Relaxed structures from a DFT study of interstitial H in amorphous In-Ga-Zn oxide (In:Ga:Zn = 3:2:1)

They can include metastable forms and reference structures, such as a clean host or a free molecule. Learned potentials proposed many of the starting structures, and made any amorphous part.

A periodic cell (Ga24HIn36O102Zn12, charge -1), relaxed in r2SCAN:
175
Lattice="13.0278 0 0 0 13.0278 0 0 0 13.0278" pbc="T T T"
Zn 0.832 8.624 0.009
O 7.638 5.694 0.089
In 6.123 11.172 0.096
Ga 2.822 5.602 0.198
O 8.742 10.184 0.168
In 3.665 0.845 0.312
O 8.947 0.94 0.307
O 7.043 2.805 0.301
O 9.8 7.856 0.628
O 3.953 3.019 0.828
O 4.517 6.074 0.792
Ga 10.488 9.756 0.81
In 12.846 5.1 0.873
O 11.114 11.5 0.979
O 5.713 12.983 1.102
In 7.735 8.417 1.226
Ga 2.92 10.607 1.215
In 10.499 2.306 1.348
O 1.211 9.932 1.354
O 1.827 4.799 1.455
Zn 7.516 4.382 1.558
O 0.527 12.713 1.732
In 7.455 1.181 1.781
O 6.488 10.104 1.777
O 11.686 3.853 1.931
O 3.668 8.762 1.917
Ga 2.719 3.255 2.187
O 9.271 5.567 2.211
O 3.174 0.853 2.357
O 1.07 2.46 2.376
O 8.697 2.862 2.428
O 12.395 6.571 2.365
In 12.718 10.94 2.423
Ga 5.017 6.046 2.602
In 10.439 7.297 2.639
O 11.236 9.404 2.578
O 3.962 11.175 2.67
Ga 1.417 0.749 2.88
O 6.164 4.672 2.94
O 6.016 7.604 2.901
Ga 5.137 9.47 2.955
O 11.22 1.385 3.088
O 8.685 8.471 3.148
O 8.455 12.735 3.107
In 4.874 13.019 3.215
O 6.22 1.614 3.431
Zn 2.788 7.896 3.478
In 12.519 2.999 3.664
O 3.588 6.153 3.731
O 3.531 3.233 3.838
Ga 10.122 0.141 3.85
In 9.095 4.328 3.902
Zn 7.579 11.086 3.92
H 6.422 9.827 4.084
O 11.359 11.784 4.108
O 1.038 10.941 4.235
In 12.814 6.372 4.397
Zn 2.941 11.046 4.44
In 5.634 3.312 4.541
O 0.707 4.502 4.532
In 7.327 7.711 4.533
O 1.202 7.869 4.51
O 3.992 9.263 4.525
O 0.691 0.918 4.596
O 11.019 4.205 4.656
In 10.678 9.755 4.731
O 11.056 7.644 4.776
O 6.171 12.239 4.775
Zn 7.566 0.811 4.903
O 3.569 12.873 5.029
In 2.692 4.729 5.053
O 8.659 6.245 5.238
O 7.614 3.744 5.271
O 8.909 10.64 5.288
O 9.459 0.891 5.399
In 12.864 12.136 5.539
In 1.095 9.232 5.995
In 2.142 1.139 6.094
O 6.203 1.477 6.198
O 4.443 4.024 6.215
O 6.819 8.9 6.209
O 12.271 10.212 6.203
Ga 5.125 12.982 6.233
Ga 11.417 4.33 6.431
In 4.746 9.542 6.42
Ga 7.741 5.13 6.533
O 6.25 6.292 6.503
O 12.338 5.967 6.595
In 10.173 6.984 6.647
O 2.47 6.058 6.66
O 2.739 10.296 6.696
Zn 10.474 1.393 6.943
O 12.023 2.7 6.957
Zn 4.403 5.938 7.124
O 1.796 2.9 7.166
O 9.866 4.901 7.245
O 1.01 12.708 7.17
O 10.131 8.978 7.268
In 8.369 10.182 7.251
O 3.774 0.769 7.441
O 5.132 11.421 7.35
Zn 7.185 2.129 7.693
Ga 0.961 6.309 7.679
Ga 6.702 7.724 7.746
O 0.522 8.171 7.758
O 4.758 7.92 7.862
In 3.801 3 7.955
O 8.414 6.975 8.017
Zn 11.813 9.463 8.032
O 7.445 4.138 8.06
In 3.064 11.836 8.129
O 11.195 12.983 8.122
O 9.019 1.829 8.224
Ga 0.238 3.08 8.312
O 7.9 11.897 8.397
O 7.083 9.291 8.779
O 0.626 4.873 8.882
O 4.327 4.955 8.92
O 5.636 2.309 8.992
In 9.323 3.84 9.126
In 13.007 12.72 9.132
In 6.081 11.084 9.338
In 9.439 12.982 9.289
O 2.39 7.114 9.379
O 12.428 10.581 9.411
O 11.334 3.664 9.54
Ga 3.915 8.244 9.476
O 3.967 10.033 9.597
O 1.884 12.168 9.747
O 0.227 1.844 9.754
O 3.107 2.307 9.824
In 6.252 4.287 9.757
Zn 0.869 8.336 9.786
Ga 8.634 7.023 9.86
Ga 4.6 1.247 10.119
O 12.213 7.456 10.077
O 4.607 12.459 10.056
O 6.939 6.361 10.19
Ga 3.386 5.771 10.286
In 12.102 5.427 10.438
O 9.764 5.703 10.498
O 7.899 3.224 10.59
O 9.257 8.503 10.768
O 9.806 11.478 10.835
O 9.88 1.215 10.937
O 4.438 7.218 10.968
In 1.68 2.92 11.148
In 11.591 2.453 11.237
Ga 12.691 10.493 11.215
In 2.967 11.119 11.162
O 1.34 9.607 11.252
Ga 8.623 10.143 11.332
O 6.939 10.939 11.26
O 5.39 4.689 11.631
O 2.623 4.779 11.576
Zn 10.986 7.891 11.562
O 12.694 12.293 11.582
O 13.001 3.962 11.844
O 4.987 1.589 11.87
Ga 6.34 6.34 11.959
Ga 8.535 2.364 12.053
O 11.643 6.156 12.499
O 11.93 9.341 12.495
In 10.453 12.678 12.452
O 1.759 1.494 12.599
O 9.983 3.471 12.586
Ga 5.361 3.216 12.704
O 4.196 10.207 12.724
O 6.325 8.031 12.751
In 9.67 5.583 12.922
O 2.179 7.298 12.854
Ga 0.483 0.239 12.993
O 11.86 1.268 12.98
In 4.211 8.106 12.994
O 2.543 12.081 13.011

A periodic cell (Ga24HIn36O102Zn12, charge -1), relaxed in HSE06:
175
Lattice="13.0278 0 0 0 13.0278 0 0 0 13.0278" pbc="T T T"
O 7.655 5.634 0.066
In 6.071 11.198 0.081
Ga 2.817 5.614 0.182
O 8.783 10.185 0.173
In 3.639 0.857 0.321
O 8.951 0.948 0.332
O 7.03 2.779 0.301
O 9.815 7.851 0.612
O 3.932 3.018 0.81
O 4.501 6.072 0.809
Ga 10.525 9.754 0.798
In 12.834 5.112 0.872
O 11.146 11.501 0.963
O 5.729 12.988 1.113
In 7.764 8.463 1.185
Ga 2.941 10.605 1.203
O 1.225 9.956 1.332
In 10.484 2.317 1.355
O 1.807 4.808 1.422
Zn 7.51 4.372 1.557
O 6.454 10.071 1.703
O 0.545 12.728 1.724
In 7.457 1.183 1.795
O 11.694 3.847 1.906
O 3.668 8.769 1.913
Ga 2.71 3.283 2.169
O 9.275 5.568 2.222
O 3.181 0.85 2.361
O 1.08 2.474 2.403
O 8.689 2.87 2.435
O 12.379 6.564 2.378
In 12.739 10.953 2.404
Ga 5.011 6.059 2.615
In 10.434 7.297 2.617
O 11.261 9.415 2.569
O 3.98 11.181 2.654
Ga 1.427 0.762 2.885
O 6.152 4.68 2.93
O 5.995 7.613 2.937
Ga 5.148 9.472 2.934
O 11.225 1.413 3.091
O 8.693 8.475 3.092
O 8.474 12.762 3.132
In 4.88 13.023 3.214
O 6.214 1.623 3.439
Zn 2.807 7.912 3.502
In 12.51 3.038 3.645
O 3.581 6.162 3.739
O 3.538 3.281 3.802
Ga 10.142 0.17 3.868
In 9.078 4.343 3.904
H 6.468 9.843 4.038
Zn 7.618 11.127 3.988
O 11.368 11.797 4.111
O 1.05 10.934 4.208
In 12.811 6.403 4.397
Zn 2.954 11.052 4.423
In 5.619 3.333 4.52
O 0.693 4.529 4.524
In 7.358 7.768 4.495
O 1.209 7.879 4.532
O 4.021 9.292 4.523
O 0.724 0.888 4.602
O 10.99 4.185 4.654
In 10.713 9.761 4.707
O 11.028 7.651 4.761
O 6.171 12.251 4.767
Zn 7.572 0.846 4.91
In 2.681 4.732 5.037
O 3.581 12.874 5.03
O 8.616 6.275 5.249
O 7.591 3.771 5.256
O 8.938 10.577 5.318
O 9.472 0.896 5.415
In 12.896 12.11 5.511
In 1.113 9.225 6.022
In 2.139 1.103 6.116
O 6.218 1.454 6.224
O 4.41 3.989 6.203
O 6.815 8.88 6.192
O 12.288 10.194 6.182
Ga 5.131 12.976 6.231
Ga 11.395 4.344 6.422
In 4.755 9.542 6.42
Ga 7.718 5.133 6.54
O 12.314 5.98 6.564
O 6.218 6.254 6.573
In 10.141 6.993 6.635
O 2.444 6.027 6.661
O 2.746 10.293 6.7
Zn 10.472 1.395 6.975
O 12.005 2.728 6.973
Zn 4.371 5.921 7.144
O 1.795 2.86 7.175
O 9.853 4.92 7.24
O 0.99 12.687 7.162
O 10.145 8.951 7.319
In 8.393 10.14 7.281
O 5.143 11.412 7.346
O 3.771 0.747 7.443
Ga 0.921 6.292 7.649
Zn 7.174 2.118 7.726
Ga 6.684 7.71 7.73
O 0.528 8.156 7.762
O 4.742 7.936 7.853
In 3.792 2.987 7.958
O 8.401 6.989 8.023
Zn 11.838 9.46 8.033
O 7.452 4.127 8.067
In 3.093 11.817 8.138
O 11.196 13.004 8.168
O 9.009 1.815 8.252
Ga 0.243 3.071 8.3
O 7.938 11.849 8.429
O 7.055 9.282 8.757
O 0.579 4.872 8.852
O 4.321 4.934 8.931
O 5.616 2.313 9.006
In 9.307 3.838 9.128
In 13.018 12.72 9.127
In 6.096 11.078 9.341
In 9.447 12.979 9.309
O 2.418 7.118 9.393
O 12.413 10.603 9.413
Ga 3.935 8.246 9.484
O 11.292 3.668 9.569
O 3.973 10.034 9.606
O 0.214 1.852 9.748
O 1.893 12.154 9.728
O 3.092 2.298 9.825
In 6.25 4.284 9.756
Zn 0.887 8.294 9.806
Ga 8.623 7.034 9.86
O 4.625 12.455 10.04
Ga 4.584 1.24 10.121
O 12.231 7.43 10.098
O 6.947 6.338 10.199
Ga 3.402 5.774 10.295
In 12.089 5.413 10.44
O 9.762 5.733 10.513
O 7.895 3.228 10.596
O 9.241 8.519 10.763
O 9.797 11.499 10.863
O 9.863 1.216 10.958
O 4.457 7.215 10.971
In 1.672 2.916 11.148
In 11.575 2.452 11.237
O 1.334 9.62 11.237
Ga 12.69 10.507 11.208
In 2.961 11.114 11.155
Ga 8.628 10.156 11.345
O 6.932 10.925 11.276
O 5.39 4.67 11.632
O 2.618 4.779 11.567
Zn 10.979 7.885 11.552
O 12.704 12.301 11.586
O 12.995 3.951 11.822
O 4.956 1.572 11.875
Ga 6.357 6.305 11.963
Ga 8.531 2.367 12.059
O 11.639 6.133 12.505
O 11.934 9.342 12.474
In 10.436 12.687 12.473
O 1.74 1.489 12.594
O 9.974 3.467 12.597
Ga 5.354 3.195 12.7
O 4.192 10.179 12.702
O 2.203 7.313 12.841
O 6.344 7.977 12.769
In 9.67 5.574 12.904
Ga 0.443 0.265 12.997
O 11.834 1.275 12.978
In 4.241 8.095 13.006
Zn 0.861 8.647 13.016
O 2.606 12.079 12.999

A periodic cell (Ga24HIn36O102Zn12, charge -1), relaxed in r2SCAN:
175
Lattice="13.0278 0 0 0 13.0278 0 0 0 13.0278" pbc="T T T"
Ga 2.825 5.625 0.17
O 8.61 10.176 0.246
In 6.187 11.065 0.242
In 3.653 0.847 0.313
O 8.948 0.976 0.332
O 7.031 2.824 0.329
O 9.82 7.923 0.682
O 4.506 6.123 0.807
Ga 10.468 9.761 0.829
O 3.979 3.019 0.861
In 12.828 5.141 0.854
O 11.05 11.508 0.993
Ga 2.818 10.63 1.148
In 7.727 8.386 1.23
O 5.777 12.934 1.152
In 10.503 2.34 1.32
O 1.125 9.955 1.29
O 1.808 4.806 1.395
Zn 7.512 4.469 1.534
O 0.535 12.71 1.712
In 7.447 1.214 1.811
O 11.71 3.861 1.915
O 3.517 8.694 1.864
O 6.42 9.99 2.007
O 9.397 5.558 2.148
Ga 2.691 3.307 2.156
O 3.193 0.804 2.343
O 1.085 2.452 2.348
H 7.524 6.979 2.253
O 8.681 2.903 2.435
O 12.425 6.59 2.364
In 12.684 10.968 2.436
Ga 4.933 6.133 2.644
O 11.275 9.409 2.569
O 3.859 11.161 2.584
In 10.465 7.341 2.665
Ga 1.432 0.746 2.863
O 6.146 4.78 2.918
Ga 4.896 9.445 2.912
O 11.28 1.385 3.001
In 4.887 12.947 3.192
O 8.493 12.888 3.17
O 5.616 7.703 3.394
O 6.217 1.575 3.534
Zn 2.701 7.83 3.461
O 8.904 8.718 3.546
In 12.534 2.984 3.639
O 3.409 6.034 3.648
O 3.478 3.194 3.82
Ga 10.182 0.222 3.858
In 9.16 4.366 3.861
O 11.32 11.797 4.102
O 1.001 10.956 4.236
Zn 7.703 11.521 4.297
In 5.541 3.385 4.395
In 12.814 6.348 4.409
In 7.379 7.634 4.442
Zn 2.889 11.11 4.415
O 0.681 4.472 4.548
O 3.88 9.367 4.507
O 0.692 0.912 4.575
O 1.183 7.854 4.558
O 11.046 4.187 4.654
In 10.529 9.733 4.711
O 5.882 11.767 4.691
O 11.09 7.582 4.799
Zn 7.802 1.507 4.987
O 3.575 12.893 5.003
In 2.647 4.656 5.097
O 7.597 3.609 5.184
O 8.647 6.117 5.18
O 9.648 1.137 5.367
O 8.996 10.928 5.525
In 12.815 12.135 5.543
In 1.074 9.272 5.986
In 2.154 1.121 6.067
O 6.828 8.91 6.088
O 4.475 3.964 6.177
O 12.22 10.205 6.173
Ga 5.172 12.866 6.184
O 6.42 1.163 6.293
In 4.758 9.572 6.349
Ga 11.429 4.296 6.434
Ga 7.74 5.011 6.502
O 6.275 6.211 6.485
O 12.334 5.928 6.648
In 10.169 6.933 6.627
O 2.481 6.013 6.668
O 2.73 10.296 6.727
Zn 10.545 1.392 7.028
O 12.078 2.69 6.974
O 1.841 2.907 7.123
Zn 4.417 5.906 7.093
O 9.828 4.83 7.2
O 10.11 8.937 7.237
O 0.99 12.725 7.152
In 8.365 10.158 7.326
O 3.812 0.755 7.395
O 5.144 11.384 7.384
Ga 6.703 7.701 7.631
Ga 0.98 6.316 7.691
O 0.521 8.176 7.737
Zn 7.175 1.965 7.849
O 4.756 7.907 7.77
In 3.831 2.956 7.941
O 7.427 4.041 8.033
O 8.413 6.958 7.973
Zn 11.796 9.458 7.993
In 3.08 11.846 8.115
O 11.194 12.95 8.164
O 9.046 1.782 8.269
Ga 0.304 3.083 8.298
O 7.89 11.842 8.529
O 7.042 9.23 8.736
O 0.672 4.859 8.9
O 4.329 4.924 8.891
O 5.627 2.275 9.031
In 9.313 3.827 9.122
In 13.019 12.712 9.131
O 2.383 7.105 9.328
In 9.446 12.94 9.341
Ga 3.933 8.214 9.401
O 12.414 10.562 9.394
In 6.056 11.03 9.387
O 11.325 3.668 9.527
O 3.997 9.994 9.615
O 0.241 1.851 9.74
In 6.252 4.287 9.746
Zn 0.871 8.369 9.749
O 1.886 12.15 9.725
O 3.095 2.288 9.813
Ga 8.611 7.031 9.822
O 12.221 7.459 10.039
O 4.58 12.442 10.059
Ga 4.572 1.225 10.15
Ga 3.367 5.756 10.242
O 6.928 6.347 10.152
In 12.1 5.433 10.409
O 9.762 5.718 10.442
O 7.885 3.2 10.583
O 9.209 8.498 10.791
O 4.428 7.198 10.915
O 9.784 11.45 10.914
O 9.883 1.208 10.957
In 1.671 2.938 11.137
In 2.985 11.107 11.138
In 11.595 2.459 11.218
O 1.335 9.613 11.235
Ga 12.682 10.499 11.2
O 6.878 10.889 11.325
Ga 8.574 10.134 11.386
Zn 10.987 7.922 11.494
O 5.385 4.693 11.624
O 2.647 4.77 11.56
O 12.687 12.3 11.563
O 12.989 3.986 11.827
O 4.984 1.582 11.894
Ga 6.334 6.36 11.924
Ga 8.525 2.381 12.067
O 11.637 6.201 12.466
O 11.893 9.361 12.463
In 10.463 12.709 12.47
O 1.765 1.527 12.599
O 9.986 3.485 12.562
Ga 5.357 3.23 12.705
O 6.284 8.058 12.706
O 2.145 7.292 12.772
O 4.19 10.23 12.764
In 9.69 5.604 12.898
In 4.169 8.12 12.926
O 2.491 12.104 12.946
Ga 0.508 0.239 12.968
O 11.882 1.282 12.962
O 7.665 5.636 12.996
Zn 0.789 8.605 13.012

A periodic cell (Ga24HIn36O102Zn12, charge -1), relaxed in HSE06:
175
Lattice="13.0278 0 0 0 13.0278 0 0 0 13.0278" pbc="T T T"
O 7.712 5.568 0.033
Ga 2.834 5.628 0.149
In 9.73 5.56 0.138
O 8.659 10.158 0.24
In 6.15 11.084 0.225
In 3.604 0.853 0.307
O 6.998 2.763 0.315
O 8.955 0.98 0.358
O 9.848 7.921 0.721
O 3.944 3.016 0.822
In 12.841 5.167 0.832
O 4.499 6.115 0.82
Ga 10.5 9.764 0.825
O 11.08 11.512 0.98
Ga 2.847 10.62 1.132
In 7.75 8.409 1.211
O 5.806 12.926 1.168
In 10.488 2.329 1.315
O 1.148 9.97 1.282
O 1.801 4.816 1.364
Zn 7.416 4.369 1.539
O 0.55 12.726 1.706
In 7.456 1.197 1.825
O 11.698 3.875 1.84
O 3.534 8.7 1.847
O 6.417 9.979 1.95
Ga 2.684 3.323 2.132
O 3.196 0.809 2.337
O 9.447 5.622 2.264
H 7.592 7.028 2.274
O 1.085 2.467 2.359
O 8.662 2.947 2.419
O 12.429 6.59 2.369
In 12.712 10.981 2.423
O 11.304 9.443 2.578
O 3.878 11.166 2.568
Ga 4.925 6.147 2.651
In 10.496 7.403 2.711
Ga 1.438 0.762 2.867
O 6.117 4.782 2.931
Ga 4.91 9.449 2.889
O 11.272 1.434 3.011
O 8.511 12.924 3.206
In 4.89 12.957 3.185
O 5.637 7.713 3.371
O 6.209 1.593 3.526
Zn 2.713 7.866 3.471
In 12.517 3.052 3.583
O 8.941 8.779 3.574
O 3.41 6.071 3.661
O 3.484 3.248 3.778
Ga 10.203 0.261 3.888
In 9.13 4.38 3.888
O 11.33 11.829 4.114
O 1.01 10.946 4.216
Zn 7.732 11.556 4.348
In 5.524 3.387 4.4
In 12.824 6.38 4.411
In 7.408 7.68 4.398
Zn 2.9 11.118 4.401
O 0.675 4.499 4.522
O 3.909 9.386 4.493
O 0.731 0.882 4.579
O 11.026 4.179 4.631
O 1.193 7.871 4.576
In 10.548 9.772 4.722
O 5.899 11.801 4.675
O 11.099 7.61 4.816
Zn 7.797 1.527 5.003
O 3.583 12.903 5.001
In 2.639 4.673 5.067
O 7.575 3.63 5.184
O 8.609 6.147 5.182
O 9.647 1.158 5.388
In 12.85 12.119 5.519
O 9.011 10.923 5.571
In 1.075 9.264 6.012
In 2.143 1.101 6.097
O 6.815 8.906 6.056
O 4.429 3.929 6.167
O 12.23 10.203 6.166
Ga 5.17 12.868 6.177
O 6.424 1.152 6.305
In 4.758 9.576 6.341
Ga 11.417 4.304 6.405
Ga 7.717 5.035 6.512
O 6.23 6.188 6.504
O 12.321 5.931 6.611
In 10.141 6.938 6.613
O 2.454 5.981 6.666
O 2.729 10.297 6.714
O 12.058 2.71 6.97
Zn 10.538 1.402 7.061
Zn 4.384 5.892 7.105
O 0.969 12.708 7.148
O 1.82 2.867 7.156
O 9.818 4.843 7.158
O 10.114 8.913 7.285
O 3.803 0.738 7.4
In 8.382 10.137 7.354
O 5.145 11.378 7.369
Ga 6.675 7.706 7.581
Ga 0.945 6.296 7.67
O 4.736 7.922 7.749
O 0.514 8.159 7.745
Zn 7.161 1.972 7.865
O 8.368 6.966 7.937
In 3.804 2.954 7.952
O 7.427 4.043 8.033
Zn 11.81 9.452 8
In 3.098 11.828 8.113
O 11.19 12.977 8.216
O 9.028 1.775 8.291
Ga 0.265 3.074 8.31
O 7.911 11.807 8.566
O 7.014 9.227 8.703
O 0.612 4.862 8.876
O 4.332 4.912 8.9
O 5.604 2.282 9.036
In 9.31 3.842 9.107
In 13.025 12.705 9.131
O 2.404 7.102 9.32
Ga 3.944 8.217 9.393
O 12.396 10.578 9.399
In 6.063 11.021 9.388
In 9.442 12.947 9.359
O 11.314 3.607 9.523
O 3.998 9.995 9.608
In 6.258 4.283 9.746
O 1.893 12.128 9.704
O 0.24 1.841 9.75
O 3.086 2.285 9.823
Ga 8.621 7.024 9.781
Zn 0.888 8.317 9.776
O 4.593 12.431 10.04
Ga 4.557 1.212 10.137
O 12.252 7.434 10.107
O 9.816 5.708 10.223
Ga 3.383 5.767 10.243
O 6.977 6.302 10.198
In 12.035 5.411 10.381
O 7.885 3.197 10.577
O 9.2 8.478 10.787
O 4.439 7.206 10.898
O 9.765 11.46 10.93
O 9.862 1.204 10.985
In 1.657 2.939 11.133
In 2.981 11.098 11.124
In 11.582 2.454 11.224
O 1.332 9.621 11.225
Ga 12.676 10.495 11.195
O 6.874 10.85 11.337
Ga 8.584 10.12 11.389
O 2.661 4.764 11.547
Zn 10.97 7.887 11.523
O 5.415 4.674 11.64
O 12.69 12.292 11.569
O 12.981 3.991 11.799
O 4.945 1.542 11.891
Ga 6.413 6.297 11.964
Ga 8.524 2.384 12.063
O 11.569 6.148 12.469
O 11.893 9.354 12.456
In 10.442 12.704 12.479
O 1.732 1.517 12.585
O 9.967 3.488 12.582
Ga 5.336 3.186 12.679
O 6.316 7.988 12.722
O 4.199 10.2 12.739
O 2.173 7.298 12.759
In 4.209 8.098 12.915
O 2.54 12.091 12.932
Ga 0.466 0.249 12.968
O 11.855 1.279 12.957
Zn 0.827 8.63 12.994

A periodic cell (Ga24HIn36O102Zn12, charge -1), relaxed in r2SCAN:
175
Lattice="13.0278 0 0 0 13.0278 0 0 0 13.0278" pbc="T T T"
O 11.842 1.275 -0.001
Ga 2.754 5.64 0.096
O 7.694 5.688 0.165
O 8.679 10.143 0.232
In 6.156 11.112 0.189
In 3.616 0.874 0.325
O 7.067 2.804 0.355
O 8.979 0.96 0.47
O 4.458 6.121 0.678
O 9.671 7.755 0.681
Ga 10.477 9.627 0.746
O 3.89 3.053 0.838
O 11.148 11.372 0.847
In 12.743 5.126 0.86
Ga 2.805 10.62 1.139
O 5.822 12.937 1.191
In 7.695 8.415 1.343
O 1.127 9.907 1.278
In 10.479 2.322 1.429
O 1.759 4.896 1.39
Zn 7.662 4.48 1.7
O 0.508 12.71 1.723
O 3.554 8.647 1.823
In 7.445 1.252 1.878
O 11.603 3.912 1.999
O 6.435 10.092 1.962
Ga 2.602 3.374 2.126
O 1.023 2.461 2.245
O 3.192 0.771 2.344
O 12.325 6.555 2.38
In 12.668 10.915 2.377
Ga 4.95 6.107 2.485
O 11.24 9.265 2.467
O 8.681 2.904 2.561
O 3.822 11.103 2.615
O 5.985 4.632 2.702
O 8.906 5.7 2.735
In 10.362 7.2 2.658
Ga 1.428 0.775 2.84
Ga 4.961 9.402 2.805
O 6.042 7.601 2.875
O 11.22 1.497 3.219
In 4.874 12.877 3.19
O 8.708 8.585 3.316
O 6.126 1.552 3.519
Zn 2.716 7.829 3.464
O 8.57 0.128 3.712
In 12.582 3.049 3.678
O 3.578 6.113 3.684
O 3.365 3.212 3.791
O 11.261 11.633 3.848
Ga 10.385 0.23 4.213
In 9.207 4.208 4.17
In 5.409 3.399 4.28
O 0.96 11.005 4.254
O 0.763 4.56 4.426
In 12.739 6.375 4.433
O 4.077 9.177 4.415
Zn 2.875 11.074 4.43
O 0.751 0.999 4.546
In 7.391 7.467 4.489
O 1.133 7.896 4.468
In 10.547 9.704 4.541
Zn 7.729 11.582 4.549
O 11.185 4.42 4.725
O 5.88 11.707 4.741
O 10.941 7.618 4.846
Zn 7.713 1.555 4.915
O 3.609 12.886 5
In 2.669 4.722 5.088
O 7.331 3.695 5.159
O 8.619 6.058 5.447
In 12.651 12.224 5.527
O 9.515 2.194 5.636
O 9.082 10.788 5.569
In 1.009 9.351 5.878
O 6.894 8.921 6.031
In 2.17 1.103 6.056
O 12.123 10.217 6.121
O 4.466 3.978 6.156
In 4.86 9.67 6.235
Ga 5.165 12.894 6.207
O 6.521 1.066 6.34
O 6.114 6.338 6.298
Ga 11.558 4.372 6.528
Ga 7.419 5.037 6.487
O 2.789 10.337 6.485
H 9.204 2.291 6.574
O 12.471 6.018 6.636
O 2.475 6.088 6.632
Zn 11.058 1.11 6.675
In 10.116 6.937 6.752
O 12.19 2.741 7.003
O 1.915 2.908 7.108
Zn 4.349 5.985 7.081
O 1.044 12.666 7.144
O 3.84 0.767 7.397
O 10.066 4.929 7.412
In 8.485 10.126 7.44
O 5.128 11.409 7.405
Ga 6.633 7.788 7.569
O 10.117 8.822 7.614
Ga 1.02 6.422 7.713
O 4.731 7.995 7.721
O 0.6 8.319 7.695
Zn 7.148 1.962 7.897
In 3.884 2.966 7.934
O 7.403 4.099 8.032
O 8.215 6.924 8.002
Zn 11.859 9.492 7.966
In 3.014 11.798 8.02
O 9.027 1.843 8.232
O 11.249 0.043 8.308
Ga 0.44 3.08 8.299
O 7.947 11.856 8.532
O 7.005 9.272 8.725
O 0.737 4.865 8.889
O 4.368 4.977 8.871
O 5.654 2.306 9.086
In 9.341 3.84 9.095
In 0.055 12.746 9.175
In 9.452 0.037 9.33
O 2.357 7.138 9.253
Ga 3.894 8.287 9.34
O 12.496 10.564 9.401
In 6.071 11.092 9.369
O 3.908 10.069 9.534
O 11.3 3.713 9.69
Zn 0.896 8.52 9.702
O 1.974 12.248 9.709
O 0.281 1.905 9.768
O 3.132 2.313 9.812
In 6.269 4.336 9.8
Ga 8.483 7.133 9.814
O 12.35 7.408 9.929
Ga 4.588 1.242 10.193
Ga 3.353 5.814 10.184
O 4.671 12.462 10.189
O 6.907 6.359 10.334
In 12.265 5.414 10.425
O 9.738 5.888 10.416
O 7.949 3.341 10.633
O 9.204 8.576 10.725
O 4.376 7.284 10.85
O 9.792 11.518 10.896
O 9.803 1.264 11.042
In 1.698 2.933 11.141
In 3.001 11.17 11.131
Zn 11.005 7.914 11.205
Ga 12.661 10.532 11.226
In 11.583 2.48 11.307
O 1.34 9.68 11.251
O 6.891 10.878 11.316
Ga 8.608 10.189 11.386
O 2.63 4.803 11.483
O 12.701 12.339 11.545
O 5.404 4.672 11.688
O 4.98 1.605 11.947
O 0.004 3.971 11.911
Ga 8.531 2.419 12.109
Ga 6.328 6.302 12.104
O 11.647 6.213 12.406
O 11.864 9.254 12.365
In 10.427 12.706 12.509
O 1.742 1.506 12.581
In 9.625 5.673 12.556
O 9.969 3.53 12.658
O 2.111 7.311 12.698
O 4.189 10.244 12.744
Ga 5.37 3.233 12.799
O 6.274 8.023 12.834
In 4.133 8.137 12.85
Ga 0.481 0.24 12.99
Zn 0.746 8.59 12.962
O 2.49 12.104 12.971
